Relaxed structures from a DFT study of the gas-phase ligand exchange HfF4 + Si2H6 → HfHF3 + SiH3SiH2F

They can include metastable forms and fragments. Learned potentials proposed many of the starting structures.

The products' complex (4 F, 6 H, 1 Hf and 2 Si atoms, singlet), relaxed in ωB97X-D3(BJ):
13
pbc="F F F"
Hf 1.759 -1.153 -0.251
F 1.565 -2.865 -1.076
F 2.345 0.324 -1.315
F 3.207 -1.408 0.955
F -0.226 -0.731 -1.359
Si -1.55 -0.137 -0.522
H -2.463 0.229 -1.632
H -2.105 -1.286 0.224
H 0.456 -0.76 1.041
Si -0.858 1.661 0.789
H -0.933 1.295 2.222
H -1.734 2.835 0.524
H 0.536 1.996 0.401
